Relaxed point defects in GeSn3O8 (Immm)

Each is one defect in a periodic cell, named by the atoms that it adds and removes. Nearby atoms may have rearranged, and its site needn't be the most stable one. Unless it was free, the lattice is the bulk crystal's, which may come from another functional.

One interstitial Ge atom (Ge9O64Sn24, charge +3, atomic moments summing to 0.8 μB), loosely relaxed in r2SCAN:
97
Lattice="6.6092 -6.6273 6.2382 6.6092 6.6273 6.2382 -6.6092 -6.6273 6.2382" pbc="T T T"
O 0.002 -1.239 1.449
O 1.177 -3.226 3.118
Ge 2.631 -2.212 3.118
O 2.055 -0.38 3.117
O -3.324 -4.533 4.575
O 3.232 2.119 4.55
Sn -0.115 -3.313 4.729
O 3.28 -4.666 4.751
O 3.328 -1.914 4.753
O 0.003 -1.238 4.785
Sn 3.376 0.154 4.76
O -4.646 -6.571 6.217
Ge -0.001 -6.602 6.237
Ge 6.608 -6.601 6.236
O -1.929 -6.534 6.181
O 1.296 -3.264 6.219
O 5.314 -3.313 6.218
O 5.279 3.304 6.173
O 1.927 -6.672 6.292
O 4.643 -6.634 6.254
O -1.33 -3.323 6.3
Sn 3.305 -3.293 6.309
O 1.963 0.058 6.255
O 4.68 0.094 6.291
O -0.06 -7.851 7.698
Sn -3.233 -6.473 7.712
O -0.009 -5.36 7.693
O 6.668 -5.371 7.718
O -0.06 -1.203 7.719
O 6.618 -1.215 7.691
O 6.668 1.274 7.697
Sn 6.493 3.315 7.745
Sn 3.299 -6.607 7.82
Sn 0.024 -3.288 7.81
Sn 6.584 -3.285 7.809
Sn 3.309 0.028 7.819
O -3.378 -4.508 7.922
O 3.29 -4.544 7.923
O 3.319 -2.036 7.921
O 3.285 2.095 7.897
O 1.39 -9.887 9.355
Ge 3.305 -9.917 9.355
O -2.042 -6.608 9.355
Sn -0.01 -6.597 9.355
O 1.987 -6.633 9.355
O 4.602 -6.602 9.355
Sn 6.578 -6.618 9.355
O -1.345 -3.332 9.355
O 1.359 -3.268 9.356
Ge 3.305 -3.289 9.356
O 5.25 -3.308 9.355
O 7.953 -3.245 9.355
O 2.007 0.024 9.355
Sn 6.616 0.021 9.355
O 8.648 0.031 9.355
O 4.62 0.054 9.355
O 5.221 3.309 9.356
O 3.326 -8.674 10.814
O 3.29 -4.544 10.788
O 9.986 -2.071 10.789
O 3.319 -2.037 10.79
Sn 3.299 -6.608 10.89
Sn 0.024 -3.288 10.901
Sn 6.585 -3.286 10.902
Sn 3.309 0.027 10.891
Sn 0.119 -9.891 10.966
O -0.06 -7.851 11.012
O -0.009 -5.36 11.018
O 6.668 -5.372 10.993
O -0.06 -1.204 10.992
O 6.617 -1.215 11.018
Sn 9.837 -0.106 10.998
O 6.667 1.274 11.013
O 1.928 -6.671 12.418
Sn 3.305 -3.293 12.402
O 7.94 -3.253 12.41
O 1.33 -9.88 12.539
Sn 3.305 -9.918 12.455
Ge -0.001 -6.601 12.474
O 4.643 -6.635 12.456
Ge 6.608 -6.601 12.474
O 1.295 -3.264 12.492
O 5.314 -3.313 12.492
Sn 9.914 -3.29 12.493
O 6.604 -5.337 13.926
Sn 3.229 -6.734 13.95
O 3.281 -4.667 13.96
Sn 6.728 -3.264 13.983
O 3.328 -1.914 13.959
O 9.935 -2.046 14.135
O 3.376 -8.698 14.16
Ge 3.304 -9.917 15.593
Sn 6.641 -6.583 15.594
O 4.552 -6.2 15.594
Ge 3.98 -4.369 15.594
O 5.432 -3.352 15.594
O 6.605 -5.337 17.262

One interstitial Sn atom (Ge8O64Sn25, charge +4), loosely relaxed in r2SCAN:
97
Lattice="6.6092 -6.6273 6.2382 6.6092 6.6273 6.2382 -6.6092 -6.6273 6.2382" pbc="T T T"
O 0.015 -1.18 1.475
O 1.184 -3.145 3.319
O 1.986 -0.13 3.293
O 3.339 -4.539 4.54
O -3.173 -4.563 4.581
Sn -0.468 -3.579 4.639
O 3.571 -2.06 4.574
O 3.326 2.162 4.561
Sn 1.654 -1.646 4.678
Sn 3.788 0.28 4.716
O -0.26 -1.233 4.782
O 2.137 -0.15 6.032
O 1.323 -3.167 6.06
O -1.965 -6.641 6.278
O 4.654 -6.552 6.255
Sn 3.41 -3.491 6.314
O -1.35 -3.302 6.349
O 5.357 -3.308 6.254
O 5.306 3.332 6.253
O 4.772 0.047 6.391
O 0.083 -5.342 7.646
O 6.686 -5.315 7.638
O 0.043 -1.188 7.62
O 0.039 -7.865 7.698
O 6.679 -1.225 7.687
O 6.722 1.297 7.742
Sn -3.363 -6.652 7.801
Sn 3.264 -6.668 7.781
Sn 0.062 -3.272 7.792
Sn 6.656 -3.258 7.807
Sn 3.281 -0.039 7.815
Sn 6.638 3.371 7.777
O -3.382 -4.583 7.943
O 3.293 -2.115 7.875
O 3.201 2.036 7.851
O 3.233 -4.609 7.951
O -1.948 -6.62 9.24
O 5.154 3.29 9.206
Sn 0.053 -6.587 9.325
O 4.563 -6.616 9.335
Sn 6.51 -6.434 9.275
O 5.266 -3.371 9.334
O -1.336 -3.285 9.312
O 4.614 -0.004 9.338
Sn 6.609 -0.04 9.343
O 1.358 -9.949 9.373
O 2.006 -6.659 9.36
O 1.348 -3.277 9.364
Ge 3.302 -3.32 9.382
O 7.95 -3.309 9.389
O 2.004 -0.022 9.372
O 8.601 0.004 9.411
O 3.353 -8.721 10.818
O 3.291 -4.573 10.811
O 3.349 -2.078 10.811
O 9.958 -2.047 10.8
Sn 0.032 -9.905 10.927
Sn 3.278 -6.647 10.899
Sn -0.031 -3.274 10.91
Sn 6.57 -3.282 10.922
Sn 3.34 -0.024 10.918
Sn 9.957 -0.016 10.907
O -0.048 -7.83 11.01
O -0.123 -5.361 11.009
O 6.579 -5.385 11.05
O 6.569 -1.252 11.028
O -0.04 -1.219 11.017
O 6.594 1.165 11.03
O 7.926 -3.301 12.419
O 8.578 0.01 12.44
Sn 3.258 -9.965 12.503
O 1.304 -9.895 12.466
Ge 0.076 -6.586 12.501
O 1.951 -6.603 12.453
O 4.541 -6.572 12.51
Ge 6.351 -6.503 12.534
O 1.304 -3.274 12.456
Sn 3.302 -3.32 12.461
O 5.304 -3.342 12.514
Sn 9.919 -3.259 12.485
O 1.962 -0.019 12.464
Ge 6.609 -0.044 12.492
O 6.668 -5.353 13.924
Sn 6.7 -3.286 13.997
O 3.269 -8.688 14.13
Sn 3.216 -6.64 14.069
O 3.248 -4.572 14.14
O 9.853 -2.073 14.141
O 3.266 -2.109 14.207
Ge 3.56 -3.422 15.531
Ge 3.31 -9.884 15.575
O 4.613 -6.584 15.552
Sn 6.616 -6.604 15.604
O 5.373 -3.352 15.556
Ge 9.846 -3.336 15.567
O 6.627 -5.351 17.253
Ge 6.617 -6.603 18.683

One interstitial Sn atom (Ge8O64Sn25, charge +2), loosely relaxed in r2SCAN:
97
Lattice="6.6092 -6.6273 6.2382 6.6092 6.6273 6.2382 -6.6092 -6.6273 6.2382" pbc="T T T"
O 0.036 -1.242 1.446
O -1.441 -3.299 3.118
O 1.053 -3.303 3.117
Sn 2.727 -2.268 3.117
O 2.056 -0.257 3.117
O 3.264 2.144 4.546
O -3.326 -4.529 4.58
Sn -0.146 -3.319 4.729
O 3.362 -4.715 4.836
O 0.037 -1.242 4.787
Sn 3.364 0.19 4.779
O 3.312 -1.813 4.971
Ge -0.009 -6.601 6.236
Ge 6.608 -6.601 6.239
O -4.664 -6.488 6.198
O -1.924 -6.47 6.166
O 1.288 -3.304 6.22
O 5.329 -3.315 6.231
Ge 6.6 0.026 6.236
O 5.273 3.32 6.164
O 1.919 -6.679 6.3
O -1.335 -3.305 6.309
Sn 3.311 -3.302 6.335
O 1.945 0.141 6.273
O 4.685 0.158 6.306
O -0.063 -7.861 7.691
Sn -3.245 -6.437 7.693
O -0.027 -5.365 7.708
O 6.645 -5.368 7.724
O -0.041 -1.209 7.721
O 6.613 -1.216 7.696
O 6.662 1.268 7.691
Sn 6.463 3.309 7.744
Sn 3.299 -6.613 7.823
Sn 0.029 -3.292 7.809
Sn 6.587 -3.285 7.813
Sn 3.303 0.031 7.82
O 3.301 -4.551 7.94
O -3.345 -4.483 7.926
O 3.311 -2.034 7.938
O 3.283 2.099 7.893
O 1.406 -9.887 9.356
Ge 3.292 -9.916 9.356
O -2.06 -6.69 9.356
Sn -0.019 -6.618 9.355
O 1.981 -6.63 9.355
O 4.606 -6.63 9.355
Sn 6.586 -6.622 9.355
O -1.341 -3.306 9.355
O 1.359 -3.281 9.356
Ge 3.306 -3.283 9.355
O 5.254 -3.299 9.356
O 7.96 -3.25 9.355
O 2 0.043 9.355
Sn 6.617 0.029 9.355
O 8.649 0.045 9.355
O 4.619 0.059 9.354
O 3.3 -8.669 10.82
O 3.301 -4.551 10.77
O 9.974 -2.06 10.79
O 3.311 -2.033 10.772
Sn 3.3 -6.614 10.887
Sn 0.028 -3.293 10.902
Sn 6.588 -3.286 10.898
Sn 3.304 0.031 10.89
Sn 0.13 -9.907 10.974
O -0.063 -7.861 11.019
O -0.028 -5.366 11.002
O 6.644 -5.369 10.987
O -0.041 -1.21 10.99
O 6.613 -1.217 11.013
Sn 9.842 -0.1 11.008
O 6.662 1.268 11.02
O 1.918 -6.679 12.411
O 4.654 -6.692 12.438
Sn 3.311 -3.301 12.375
O 7.945 -3.265 12.401
O 1.336 -9.891 12.548
Sn 3.304 -9.909 12.451
Ge 6.608 -6.601 12.472
O 1.287 -3.304 12.491
O 5.329 -3.314 12.479
Sn 9.913 -3.282 12.499
O 11.264 -0.063 12.511
O 3.314 -1.814 13.741
Sn 3.234 -6.727 13.941
O 6.586 -5.348 13.919
O 3.363 -4.714 13.873
Sn 6.739 -3.28 13.975
O 9.91 -2.041 14.13
O 3.364 -8.688 14.159
Ge 3.31 -9.895 15.594
Sn 6.631 -6.58 15.594
O 4.546 -6.215 15.594
Ge 3.969 -4.364 15.593
O 5.516 -3.428 15.593
O 6.587 -5.348 17.269

One interstitial Sn atom (Ge8O64Sn25, charge +3, atomic moments summing to 0.8 μB), loosely relaxed in r2SCAN:
97
Lattice="6.6092 -6.6273 6.2382 6.6092 6.6273 6.2382 -6.6092 -6.6273 6.2382" pbc="T T T"
O 0.045 -1.25 1.46
O -1.425 -3.294 3.117
Sn 2.675 -2.26 3.118
O 2.052 -0.258 3.117
O 3.262 2.143 4.548
O -3.327 -4.526 4.574
O 3.316 -4.665 4.739
Sn -0.144 -3.33 4.729
O 0.045 -1.25 4.774
Sn 3.374 0.19 4.774
O 3.372 -1.851 4.909
Ge -0.013 -6.599 6.238
Ge 6.608 -6.598 6.237
O -4.657 -6.513 6.203
O -1.928 -6.49 6.17
O 1.298 -3.301 6.211
O 5.324 -3.329 6.227
Ge 6.597 0.028 6.235
O 5.275 3.326 6.166
O 1.918 -6.648 6.302
O -1.334 -3.301 6.307
Sn 3.314 -3.298 6.332
O 1.952 0.116 6.269
O 4.682 0.137 6.302
O -0.056 -7.852 7.69
Sn -3.235 -6.438 7.699
O -0.034 -5.361 7.704
O 6.642 -5.372 7.713
O -0.033 -1.208 7.706
O 6.622 -1.219 7.691
O 6.651 1.261 7.689
Sn 6.465 3.298 7.744
Sn 3.296 -6.607 7.825
Sn 0.032 -3.293 7.806
Sn 6.588 -3.287 7.813
Sn 3.313 0.033 7.819
O -3.348 -4.484 7.925
O 3.297 -4.547 7.934
O 3.316 -2.031 7.933
O 3.282 2.102 7.898
O -1.182 -9.935 9.356
O 1.381 -9.89 9.355
Ge 3.291 -9.912 9.356
O -2.057 -6.671 9.355
Sn -0.02 -6.608 9.355
O 1.978 -6.622 9.355
O 4.603 -6.625 9.355
Sn 6.579 -6.606 9.355
O -1.337 -3.295 9.355
O 1.362 -3.268 9.356
Ge 3.307 -3.282 9.355
O 5.253 -3.305 9.356
O 7.958 -3.258 9.355
Sn 0.048 0.014 9.355
O 2.015 0.039 9.355
Sn 6.615 0.022 9.355
O 8.647 0.04 9.355
O 4.621 0.057 9.355
O 7.706 3.23 9.355
O 3.296 -8.667 10.817
O 3.298 -4.547 10.777
O 9.971 -2.061 10.792
O 3.316 -2.031 10.778
Sn 3.296 -6.608 10.885
Sn 0.031 -3.294 10.904
Sn 6.588 -3.287 10.898
Sn 3.312 0.033 10.891
Sn 0.123 -9.891 10.974
O -0.057 -7.852 11.02
O -0.035 -5.361 11.007
O 6.642 -5.372 10.998
O -0.034 -1.208 11.004
O 6.622 -1.219 11.02
Sn 9.816 -0.106 11.009
O 6.651 1.26 11.021
O 1.918 -6.649 12.408
Sn 3.313 -3.297 12.378
O 7.942 -3.269 12.405
O 1.332 -9.896 12.544
Sn 3.303 -9.911 12.452
O 4.64 -6.656 12.452
Ge 6.608 -6.598 12.473
O 1.298 -3.301 12.5
O 5.324 -3.329 12.483
Sn 9.913 -3.283 12.497
O 11.249 -0.027 12.496
O 3.372 -1.851 13.802
Sn 3.208 -6.733 13.939
O 6.565 -5.337 13.946
O 3.316 -4.665 13.97
Sn 6.732 -3.264 13.976
O 9.905 -2.04 14.132
O 3.361 -8.689 14.157
Ge 3.312 -9.898 15.594
O 4.565 -6.268 15.593
Ge 4.084 -4.462 15.593
O 6.565 -5.337 17.241

O in place of one Ge atom (Ge7O65Sn24, charge -2), loosely relaxed in r2SCAN:
96
Lattice="6.6092 -6.6273 6.2382 6.6092 6.6273 6.2382 -6.6092 -6.6273 6.2382" pbc="T T T"
O -0.086 -1.44 1.84
Ge 3.296 -3.32 3.126
O 2.005 -0.005 3.141
O -3.369 -4.58 4.577
O 3.358 -4.552 4.566
O 3.264 -2.07 4.579
O 3.312 2.066 4.58
Sn -0.017 -3.289 4.683
Sn 3.301 -0.006 4.668
O -0.013 -1.234 4.811
O -2.023 -6.605 6.242
Ge -0.008 -6.594 6.237
O 1.878 -6.601 6.245
O 1.296 -3.331 6.243
Sn 3.312 -3.333 6.24
O 5.299 -3.234 6.241
O 1.957 0.006 6.22
O 4.654 -0.016 6.22
Ge 6.613 -0.047 6.25
O 5.328 3.309 6.221
O -1.322 -3.305 6.252
O -0.054 -7.85 7.667
O -0.059 -5.358 7.707
O 6.622 -1.257 7.707
O 0.009 -1.212 7.704
O 6.607 1.218 7.681
Sn -3.354 -6.648 7.815
Sn 3.327 -6.633 7.791
Sn -0.009 -3.282 7.801
Sn 6.606 -3.348 7.803
Sn 3.301 -0.007 7.76
Sn 6.596 3.28 7.839
O 6.675 -5.28 7.881
O -3.327 -4.574 7.907
O 3.299 -4.547 7.917
O 3.272 -2.067 7.895
O 3.282 2.058 7.874
O -1.373 -9.811 9.312
O 1.354 -9.841 9.315
O -2.009 -6.64 9.346
Sn -0.01 -6.648 9.339
O 1.982 -6.639 9.338
Sn 6.578 -6.586 9.328
O 2.024 -0.003 9.312
O 4.629 -0.007 9.3
O 4.561 -6.578 9.398
O 1.343 -3.358 9.351
O -1.333 -3.294 9.387
Ge 3.313 -3.316 9.355
Ge 9.894 -3.305 9.372
O 5.238 -3.233 9.384
O 7.97 -3.206 9.39
Sn 6.63 0.001 9.361
O 8.624 0.009 9.378
O 5.219 3.136 9.406
O 7.972 3.157 9.404
Ge 3.295 3.3 9.353
O 3.324 -8.71 10.814
O 3.278 -4.562 10.821
O 3.277 -2.076 10.805
O 9.92 -2.074 10.81
Sn 3.356 -0.011 10.84
Sn -0.013 -9.935 10.905
Sn 3.276 -6.64 10.914
Sn 0.034 -3.412 10.932
Sn 6.606 -3.304 10.914
O 0.3 -1.29 10.923
Sn 9.927 0.006 10.944
O 0.004 -7.873 11.014
O 0.001 -5.431 11.023
O 6.604 -5.363 11.043
O 6.549 -1.228 11.027
O 6.548 1.253 11.029
O 0.535 -0.718 12.207
O 1.981 -0.111 12.358
Sn 3.282 -9.956 12.475
O 1.299 -9.877 12.469
O 1.962 -6.644 12.494
O 4.633 -6.629 12.479
Ge 6.597 -6.621 12.458
O 1.304 -3.388 12.501
Sn 3.297 -3.326 12.478
O 5.292 -3.283 12.467
O 7.918 -3.263 12.468
Sn 9.931 -3.285 12.477
O 11.136 -0.048 12.479
O 6.601 -5.338 13.868
Sn 6.604 -3.279 14.018
O 3.319 -8.713 14.142
Sn 3.32 -6.645 14.059
O 3.347 -4.575 14.144
O 3.23 -2.079 14.134
O 9.944 -2.088 14.16
O 4.622 -6.712 15.6
Sn 6.619 -6.495 15.565
O 6.586 -5.238 17.029

O in place of one Ge atom (Ge7O65Sn24, charge -4), loosely relaxed in r2SCAN:
96
Lattice="6.6092 -6.6273 6.2382 6.6092 6.6273 6.2382 -6.6092 -6.6273 6.2382" pbc="T T T"
O 0.007 -1.429 1.677
Sn 0 -0.017 3.011
Ge -3.3 -3.308 3.136
Ge 3.3 -3.308 3.136
O 2.025 -0.003 3.147
Ge 3.316 3.311 3.146
O -3.318 -4.528 4.584
O 3.329 -4.529 4.586
O 3.284 -2.056 4.601
O 3.248 2.067 4.607
Sn -0.001 -3.295 4.711
Sn 3.301 0.006 4.681
O 0.002 -1.238 4.768
O -1.884 -6.624 6.247
O 1.973 0.021 6.24
Ge -0.001 -6.586 6.252
O 1.882 -6.608 6.251
O 4.515 -6.581 6.258
O -4.514 -6.539 6.261
Sn -3.317 -3.327 6.264
O -1.304 -3.302 6.28
O 1.303 -3.308 6.279
Sn 3.315 -3.322 6.263
O 5.3 -3.2 6.26
O 4.648 -0.031 6.256
Ge 6.608 -0.031 6.269
O 5.282 3.058 6.295
O 0.001 -1.167 7.626
O 0.003 -7.834 7.72
O -0.009 -5.336 7.708
O 6.612 -1.254 7.722
O 6.601 1.194 7.741
Sn -3.321 -6.614 7.792
Sn 3.325 -6.613 7.794
Sn 6.607 -3.326 7.827
Sn 3.309 0.011 7.819
Sn 6.61 3.28 7.837
O 6.597 -5.237 7.92
O -3.338 -4.533 7.939
O 3.351 -4.534 7.933
Sn 0 -3.228 7.866
O 3.231 -2.055 7.929
O 3.272 2.075 7.91
O -1.363 -9.83 9.333
O 1.361 -9.842 9.334
O 2.025 0.12 9.333
O -2.001 -6.625 9.359
Sn 0 -6.583 9.353
O 2.001 -6.619 9.358
O 4.585 -6.638 9.388
O 1.368 -3.559 9.379
O -1.366 -3.524 9.384
Ge 3.291 -3.319 9.384
O 5.231 -3.167 9.406
O 7.984 -3.177 9.404
O 4.601 -0.02 9.396
Sn 6.607 -0.018 9.401
O 8.614 -0.009 9.395
O 5.241 3.203 9.416
O 7.978 3.193 9.418
O 0.051 -1.496 10.077
O 3.317 -8.685 10.84
O 3.369 -4.562 10.845
O 3.203 -2.072 10.821
O 9.998 -2.071 10.819
Sn -0.001 -9.923 10.928
Sn 3.305 -6.624 10.92
Sn 6.609 -3.318 10.918
Sn 3.261 0.018 10.947
Sn 9.948 0.019 10.949
O 0.003 -7.864 11.019
O 6.608 -5.377 11.009
Sn 0.004 -3.385 10.982
O 6.614 -1.243 11.04
O 6.604 1.27 11.026
O -0.007 -5.437 11.055
O 0.034 -1.454 11.593
Ge 6.609 -6.62 12.42
O 1.306 -9.837 12.498
O 1.959 -6.65 12.496
O 4.635 -6.61 12.479
O 1.331 -3.596 12.54
Sn 3.285 -3.289 12.498
Sn 9.934 -3.285 12.497
O 5.294 -3.24 12.475
O 7.923 -3.246 12.476
O 6.604 -5.285 13.818
Sn 6.608 -3.234 14.032
Sn 3.3 -6.619 14.059
O 3.365 -8.683 14.163
O 3.351 -4.556 14.154
O 3.267 -2.071 14.165
O 9.941 -2.071 14.167
Sn 6.606 -6.354 15.534
O 4.584 -6.546 15.577
O 6.593 -5.225 17.096

O in place of one Ge atom (Ge7O65Sn24, charge -1, atomic moments summing to 0.9 μB), loosely relaxed in r2SCAN:
96
Lattice="6.6092 -6.6273 6.2382 6.6092 6.6273 6.2382 -6.6092 -6.6273 6.2382" pbc="T T T"
O -0.052 -1.418 1.718
Ge 3.3 -3.318 3.125
O 2.006 -0.027 3.14
O -3.351 -4.584 4.571
O 3.337 -4.555 4.561
O 3.274 -2.075 4.582
O 3.31 2.062 4.579
Sn -0.011 -3.298 4.693
Sn 3.301 -0.011 4.681
O -0.006 -1.236 4.782
O -2.053 -6.603 6.244
Ge 0.004 -6.593 6.237
O 1.881 -6.597 6.242
Sn 3.313 -3.34 6.241
O 5.302 -3.258 6.239
Ge 6.619 -0.064 6.248
O 1.955 0.004 6.225
O 4.659 -0.021 6.227
O 5.322 3.299 6.23
O -1.319 -3.298 6.253
O 1.297 -3.328 6.25
O -0.065 -7.846 7.665
O -0.065 -5.358 7.71
O 6.628 -1.273 7.702
O 0.008 -1.212 7.694
O 6.618 1.199 7.684
Sn -3.316 -6.641 7.845
Sn 3.324 -6.633 7.785
Sn 6.608 -3.363 7.799
Sn -0.01 -3.282 7.808
Sn 3.302 -0.012 7.766
Sn 6.601 3.236 7.83
O 6.68 -5.305 7.855
O -3.321 -4.575 7.913
O 3.285 -4.549 7.925
O 3.278 -2.071 7.895
O 3.292 2.055 7.884
O 1.349 -9.856 9.316
O -1.37 -9.837 9.317
Sn 0.002 -6.651 9.342
O 1.991 -6.64 9.335
Sn 6.589 -6.577 9.328
O 2.015 -0.025 9.322
O 4.632 -0.008 9.3
O -1.995 -6.638 9.374
O 4.579 -6.619 9.384
O -1.331 -3.274 9.398
O 1.328 -3.304 9.375
Ge 3.317 -3.312 9.357
O 5.243 -3.251 9.378
Ge 9.886 -3.303 9.376
O 7.963 -3.222 9.387
Sn 6.633 -0.026 9.362
O 8.626 0.003 9.376
O 5.237 3.212 9.389
O 7.961 3.203 9.392
O 3.312 -8.714 10.812
O 3.273 -4.564 10.816
O 3.291 -2.073 10.809
O 9.912 -2.076 10.814
Sn 3.356 -0.013 10.837
Sn -0.012 -9.938 10.904
Sn 3.284 -6.643 10.908
Sn 0.019 -3.426 10.943
Sn 6.603 -3.305 10.916
Sn 9.927 0.004 10.941
O 0.011 -7.883 11.012
O 0.014 -5.438 11.028
O 6.608 -5.365 11.035
O 6.543 -1.23 11.035
O 6.539 1.249 11.022
O 0.27 -1.229 11.051
O 0.469 -0.467 12.211
Ge 6.597 -6.62 12.445
O 1.951 -0.178 12.388
Sn 3.285 -9.957 12.475
O 1.301 -9.914 12.466
O 1.967 -6.652 12.489
O 4.637 -6.631 12.472
O 1.301 -3.345 12.498
Sn 3.301 -3.327 12.478
O 5.292 -3.293 12.467
O 7.912 -3.267 12.469
Sn 9.92 -3.294 12.477
O 11.14 -0.04 12.477
O 6.602 -5.338 13.86
Sn 6.6 -3.277 14.018
O 3.315 -8.716 14.143
Sn 3.321 -6.648 14.054
O 3.328 -4.575 14.143
O 3.248 -2.074 14.135
O 9.932 -2.087 14.152
Sn 6.616 -6.497 15.537
O 4.626 -6.717 15.599
Ge 9.896 -3.32 15.587
O 6.593 -5.255 17.025

O in place of one Ge atom (Ge7O65Sn24, charge -3, atomic moments summing to 0.9 μB), loosely relaxed in r2SCAN:
96
Lattice="6.6092 -6.6273 6.2382 6.6092 6.6273 6.2382 -6.6092 -6.6273 6.2382" pbc="T T T"
O 0.015 -1.437 1.865
O 2.032 0.04 3.157
O -3.346 -4.546 4.566
O 3.351 -4.546 4.567
O 3.276 -2.066 4.584
O 3.317 2.07 4.594
Sn 0 -3.28 4.663
Sn 3.31 -0.003 4.679
O 0 -1.226 4.811
O -1.88 -6.611 6.25
Ge -0.001 -6.595 6.236
O 1.879 -6.607 6.249
Sn -3.321 -3.334 6.242
O -1.307 -3.31 6.236
O 1.308 -3.312 6.236
Sn 3.321 -3.333 6.241
O 5.306 -3.228 6.24
O 1.97 0.005 6.243
O 4.653 -0.023 6.246
O 5.317 3.24 6.225
Ge 6.609 -0.056 6.258
O 0.002 -7.866 7.686
O 0 -5.358 7.721
O 6.611 -1.253 7.719
O 0.001 -1.211 7.7
O 6.61 1.222 7.684
Sn -3.328 -6.622 7.796
Sn 3.324 -6.621 7.797
Sn 0 -3.288 7.79
Sn 6.609 -3.339 7.809
Sn 3.301 -0.004 7.81
Sn 6.61 3.304 7.816
O 6.605 -5.257 7.894
O -3.306 -4.539 7.924
O 3.307 -4.539 7.924
O 3.278 -2.064 7.9
O 3.278 2.06 7.886
O -1.365 -9.835 9.318
O 1.365 -9.838 9.319
Sn -0.001 -6.663 9.335
Sn 6.609 -6.577 9.317
O -1.348 -3.377 9.346
O 1.348 -3.379 9.346
O 2.012 -0.018 9.348
O -1.996 -6.636 9.351
O 1.995 -6.634 9.352
O 4.577 -6.596 9.394
Ge 3.311 -3.307 9.365
Ge 9.908 -3.308 9.366
O 5.238 -3.21 9.392
O 7.981 -3.213 9.392
O 4.607 0.003 9.368
Sn 6.609 0.017 9.375
O 8.612 0.004 9.368
O 7.987 3.144 9.391
O 5.233 3.153 9.39
Ge 3.309 3.311 9.359
Ge 9.909 3.31 9.358
O 0.005 -1.413 10.717
O 3.33 -8.694 10.823
O 3.296 -4.558 10.831
O 3.268 -2.071 10.805
O 9.95 -2.071 10.805
Sn 0 -9.955 10.907
Sn 3.299 -6.63 10.917
Sn 0 -3.46 10.907
Sn 6.609 -3.3 10.913
Sn 3.309 0.012 10.938
Sn 9.91 0.013 10.938
O 0 -7.889 11.019
O -0.001 -5.462 11.024
O 6.608 -5.362 11.045
O 6.609 -1.234 11.012
O 6.607 1.272 11.018
O -0.008 -0.966 12.029
O 1.303 -9.858 12.478
O 1.957 -6.648 12.485
O 4.64 -6.624 12.482
Ge 6.609 -6.624 12.457
O 1.293 -3.387 12.462
Sn 3.29 -3.287 12.48
O 5.297 -3.269 12.47
O 7.922 -3.27 12.469
Sn 9.929 -3.286 12.481
O 2.112 -0.001 12.476
O 11.104 -0.004 12.478
O 6.609 -5.336 13.861
Sn 3.309 -6.632 14.049
Sn 6.609 -3.281 14.026
O 3.33 -8.692 14.138
O 3.332 -4.568 14.123
O 3.261 -2.081 14.157
O 9.955 -2.08 14.157
O 4.598 -6.648 15.586
Sn 6.609 -6.481 15.558
O 6.606 -5.249 17.036

O in place of one Ge atom (Ge7O65Sn24, charge +1, atomic moments summing to 0.8 μB), loosely relaxed in r2SCAN:
96
Lattice="6.6092 -6.6273 6.2382 6.6092 6.6273 6.2382 -6.6092 -6.6273 6.2382" pbc="T T T"
O -1.323 -3.261 3.079
O 1.323 -3.262 3.08
O 1.981 -0.051 3.085
O -3.264 -4.543 4.534
O 3.264 -4.541 4.535
O 3.296 -2.071 4.573
O 3.301 2.056 4.568
Sn -0.002 -3.3 4.672
Sn 3.292 -0.013 4.67
O -0.002 -1.227 4.775
O -1.875 -6.614 6.237
Ge 0.001 -6.596 6.237
O 1.873 -6.611 6.238
O -4.467 -6.504 6.235
O 4.468 -6.519 6.238
Sn -3.308 -3.345 6.236
O -1.3 -3.301 6.236
O 1.297 -3.299 6.235
Sn 3.305 -3.34 6.236
O 5.307 -3.343 6.235
O 1.951 0 6.235
O 4.645 -0.031 6.237
O 5.306 3.233 6.236
Sn 3.296 3.304 6.236
O 6.616 5.31 7.409
O -0.002 -7.87 7.692
O -0.001 -5.361 7.724
O 6.609 -1.271 7.692
O -0.001 -1.228 7.694
O 6.611 1.158 7.688
Sn -3.258 -6.615 7.789
Sn 3.258 -6.613 7.791
Sn -0.001 -3.301 7.799
Sn 6.607 -3.292 7.799
Sn 3.29 -0.013 7.802
Sn 6.61 3.146 7.782
O 6.611 -5.304 7.872
O -3.266 -4.542 7.938
O 3.265 -4.54 7.937
O 3.294 -2.07 7.899
O 3.3 2.056 7.904
Ge -3.301 -9.926 9.345
O -1.353 -9.912 9.342
O 1.352 -9.911 9.343
Ge 3.3 -9.926 9.344
Sn 0 -6.663 9.338
O 4.628 -6.677 9.324
O 4.609 -0.011 9.342
O 8.611 -0.014 9.344
O -2 -6.639 9.367
O 2 -6.64 9.367
Sn 6.61 -6.551 9.418
O -1.323 -3.259 9.393
O 1.322 -3.26 9.392
Ge 3.309 -3.297 9.366
O 5.255 -3.28 9.369
O 7.961 -3.281 9.368
Ge 9.908 -3.298 9.367
O 1.981 -0.048 9.391
Sn 6.61 -0.037 9.371
O 3.313 -8.699 10.812
O 3.307 -4.572 10.805
O 3.3 -2.071 10.823
O 9.918 -2.071 10.822
Sn -0.001 -9.913 10.912
Sn 3.317 -6.642 10.909
Sn 0.001 -3.484 10.928
Sn 6.608 -3.29 10.924
Sn 3.355 0.012 10.922
Sn 9.867 0.014 10.923
O -0.001 -7.896 11.017
O 0.001 -5.47 11.024
O 6.606 -1.241 11.019
O 6.608 1.265 10.987
O 6.61 -5.353 11.058
O 0.005 -1.319 11.305
O 1.3 -9.969 12.474
Ge 0 -6.7 12.475
O 1.964 -6.661 12.475
O 4.659 -6.625 12.474
Ge 6.609 -6.615 12.473
O 1.304 -3.394 12.474
Sn 3.313 -3.327 12.474
O 5.306 -3.302 12.474
O 7.912 -3.298 12.473
O 0.02 -0.623 12.473
O 6.612 -5.355 13.891
Sn 3.319 -6.642 14.04
Sn 6.61 -3.293 14.024
O 3.314 -8.699 14.137
O 3.307 -4.573 14.143
O 3.299 -2.072 14.126
O 9.915 -2.072 14.128
Sn 6.611 -6.557 15.527
O 4.63 -6.674 15.628
O 6.61 -5.305 17.081
